Relaxed structures: Fm-3m PbSe(100) on Ibam Ba2ZnAs2(010)

5 cells of PbSe(100) on 2 of Ba2ZnAs2(010), with [031] along [101]; the film is strained by +0.1% and −4.8% in the plane and +0.8% along its normal. The learned potential PET-MAD placed the film on the substrate, for up to three pairs of terminations. DFT then relaxed up to 6 Å on each side of the interface, with the rest of the substrate held and the rest of the film rigid, and the same atoms of each slab alone.

The interface (32 As, 32 Ba, 40 Pb, 40 Se and 16 Zn atoms), relaxed in r2SCAN+rVV10:
160
Lattice="6.543 6.8807 0 -6.543 6.8807 0 0 0 61.44" pbc="T T F"
Ba -0.002 5.43 6.525
Ba -3.271 8.343 6.527
Ba 3.272 8.343 6.527
Ba -0.002 12.31 6.525
As 0 2.061 6.976
As -3.276 4.833 6.975
As 3.267 4.833 6.975
As 0 8.942 6.976
Zn -1.635 3.45 8.422
Zn 1.639 3.448 8.421
Zn -1.635 10.33 8.422
Zn 1.639 10.329 8.421
As 0 4.838 9.808
As -3.271 8.931 9.807
As 3.272 8.931 9.807
As 0 11.719 9.808
Ba 0 1.338 10.264
Ba -3.273 5.554 10.266
Ba 3.27 5.554 10.266
Ba 0 8.219 10.264
Ba 0 4.784 13.21
Ba -3.272 8.978 13.21
Ba 3.272 8.978 13.21
Ba 0 11.664 13.21
As 0 1.385 13.633
As -3.272 5.495 13.633
As 3.271 5.495 13.633
As 0 8.266 13.633
Zn -4.907 6.881 15.079
Zn -1.636 6.881 15.079
Zn 1.636 6.881 15.079
Zn 4.907 6.881 15.079
As 0 5.495 16.524
As -3.272 8.266 16.524
As 3.272 8.266 16.524
As 0 12.376 16.524
Ba 0 2.097 16.948
Ba -3.271 4.784 16.948
Ba 3.272 4.784 16.948
Ba 0 8.978 16.948
Ba 0 5.537 19.928
Ba -3.272 8.224 19.928
Ba 3.272 8.224 19.928
Ba 0 12.418 19.928
As 0 2.055 20.352
As -3.272 4.826 20.352
As 3.272 4.826 20.352
As 0 8.936 20.352
Zn -1.636 3.44 21.797
Zn 1.636 3.44 21.797
Zn -1.636 10.321 21.797
Zn 1.636 10.321 21.797
As 0 4.826 23.243
As -3.271 8.936 23.243
As 3.271 8.936 23.243
As 0 11.706 23.243
Ba 0 1.343 23.666
Ba -3.271 5.537 23.666
Ba 3.271 5.537 23.666
Ba 0 8.224 23.666
Ba -0.02 4.801 26.625
Ba -3.284 9.008 26.638
Ba 3.237 8.998 26.628
Ba -0.021 11.686 26.646
As 3.265 5.543 27.044
As -0.028 1.442 27.075
As -3.321 5.478 27.074
As -0.027 8.293 27.062
Zn -4.922 6.939 28.506
Zn -1.679 6.887 28.48
Zn 1.589 6.905 28.493
Zn 4.9 6.935 28.5
As 0.02 5.465 29.875
As -3.263 8.238 29.907
As 3.198 8.321 29.918
As -0.077 12.416 29.91
Ba 3.239 4.796 30.313
Ba 0.018 2.213 30.409
Ba -3.308 4.792 30.42
Ba -0.102 8.892 30.461
Pb -0.236 13.44 32.698
Pb 2.635 8.437 32.907
Se -1.706 3.327 33.157
Pb 0.751 4.764 33.278
Se 1.078 11.111 33.288
Se 3.649 5.809 33.416
Se -4.548 8.789 33.447
Se -0.352 7.413 33.454
Pb -3.027 6.242 33.563
Pb -1.892 9.918 33.562
Pb -1.707 3.119 36.27
Se 0.858 4.622 36.33
Se -3.033 5.979 36.356
Se 6.112 7.287 36.392
Pb -4.481 8.736 36.407
Se 2.224 8.71 36.412
Se -1.757 10.081 36.361
Pb 0.911 11.42 36.355
Pb 3.503 6.017 36.472
Pb -0.35 7.359 36.462
Pb -0.422 0.45 39.502
Se -1.731 3.203 39.502
Pb 0.886 4.579 39.502
Pb -3.039 5.955 39.502
Se 3.504 5.955 39.502
Se -0.422 7.331 39.502
Se -4.348 8.707 39.502
Pb 2.195 8.707 39.502
Pb -1.731 10.083 39.502
Se 0.886 11.46 39.502
Se -0.422 0.45 42.599
Pb -1.731 3.203 42.599
Se 0.886 4.579 42.599
Se -3.039 5.955 42.599
Pb 3.504 5.955 42.599
Pb -0.422 7.331 42.599
Pb -4.348 8.707 42.599
Se 2.195 8.707 42.599
Se -1.731 10.083 42.599
Pb 0.886 11.46 42.599
Pb -0.422 0.45 45.696
Se -1.731 3.203 45.696
Pb 0.886 4.579 45.696
Pb -3.039 5.955 45.696
Se 3.504 5.955 45.696
Se -0.422 7.331 45.696
Se -4.348 8.707 45.696
Pb 2.195 8.707 45.696
Pb -1.731 10.083 45.696
Se 0.886 11.46 45.696
Se -0.422 0.45 48.793
Pb -1.731 3.203 48.793
Se 0.886 4.579 48.793
Se -3.039 5.955 48.793
Pb 3.504 5.955 48.793
Pb -0.422 7.331 48.793
Pb -4.348 8.707 48.793
Se 2.195 8.707 48.793
Se -1.731 10.083 48.793
Pb 0.886 11.46 48.793
Pb -0.42 0.448 51.995
Se -1.727 3.195 51.993
Pb 0.888 4.576 51.995
Se 3.508 5.948 51.993
Pb -3.038 5.952 51.995
Se -0.418 7.324 51.993
Se -4.344 8.7 51.993
Pb 2.197 8.704 51.995
Pb -1.729 10.081 51.995
Se 0.89 11.452 51.993
Se -0.424 0.458 54.924
Pb -1.739 3.221 54.904
Se 0.885 4.587 54.924
Se -3.041 5.963 54.924
Pb 3.496 5.973 54.904
Pb -0.43 7.349 54.904
Pb -4.356 8.726 54.904
Se 2.193 8.715 54.924
Se -1.732 10.091 54.924
Pb 0.878 11.478 54.904

The strained slab of Fm-3m PbSe(100) alone (40 Pb and 40 Se atoms), relaxed in r2SCAN+rVV10:
80
Lattice="6.543 6.8807 0 -6.543 6.8807 0 0 0 34.56" pbc="T T F"
Se -1.747 3.227 6.496
Se 3.488 5.979 6.496
Se -0.44 7.355 6.495
Se -4.364 8.731 6.495
Se 0.869 11.483 6.495
Pb -0.439 0.476 6.554
Pb 0.87 4.605 6.554
Pb -3.057 5.981 6.553
Pb 2.178 8.733 6.554
Pb -1.748 10.109 6.553
Se -0.441 0.473 9.482
Pb -1.749 3.227 9.452
Se 0.868 4.602 9.482
Se -3.057 5.978 9.481
Pb 3.485 5.979 9.452
Pb -0.44 7.356 9.452
Pb -4.367 8.731 9.451
Se 2.178 8.73 9.482
Se -1.749 10.106 9.482
Pb 0.868 11.484 9.451
Pb -0.439 0.472 12.632
Se -1.748 3.224 12.632
Pb 0.869 4.6 12.632
Pb -3.056 5.976 12.632
Se 3.487 5.976 12.632
Se -0.439 7.352 12.632
Se -4.365 8.729 12.632
Pb 2.178 8.729 12.632
Pb -1.748 10.105 12.632
Se 0.869 11.481 12.632
Se -0.439 0.472 15.729
Pb -1.748 3.224 15.729
Se 0.869 4.6 15.729
Se -3.056 5.976 15.729
Pb 3.487 5.976 15.729
Pb -0.439 7.352 15.729
Pb -4.365 8.729 15.729
Se 2.178 8.729 15.729
Se -1.748 10.105 15.729
Pb 0.869 11.481 15.729
Pb -0.439 0.472 18.826
Se -1.748 3.224 18.826
Pb 0.869 4.6 18.826
Pb -3.056 5.976 18.826
Se 3.487 5.976 18.826
Se -0.439 7.352 18.826
Se -4.365 8.729 18.826
Pb 2.178 8.729 18.826
Pb -1.748 10.105 18.826
Se 0.869 11.481 18.826
Se -0.439 0.472 21.922
Pb -1.748 3.224 21.922
Se 0.869 4.6 21.922
Se -3.056 5.976 21.922
Pb 3.487 5.976 21.922
Pb -0.439 7.352 21.922
Pb -4.365 8.729 21.922
Se 2.178 8.729 21.922
Se -1.748 10.105 21.922
Pb 0.869 11.481 21.922
Pb -0.438 0.469 25.125
Se -1.744 3.217 25.123
Pb 0.871 4.597 25.125
Pb -3.055 5.973 25.125
Se 3.49 5.969 25.123
Se -0.435 7.345 25.123
Se -4.361 8.721 25.123
Pb 2.18 8.726 25.125
Pb -1.746 10.102 25.125
Se 0.873 11.473 25.123
Pb -1.756 3.242 28.033
Pb 3.478 5.995 28.033
Pb -0.447 7.371 28.033
Pb -4.373 8.747 28.033
Pb 0.861 11.499 28.033
Se -0.441 0.479 28.054
Se 0.868 4.608 28.054
Se -3.058 5.984 28.054
Se 2.176 8.736 28.054
Se -1.75 10.112 28.054
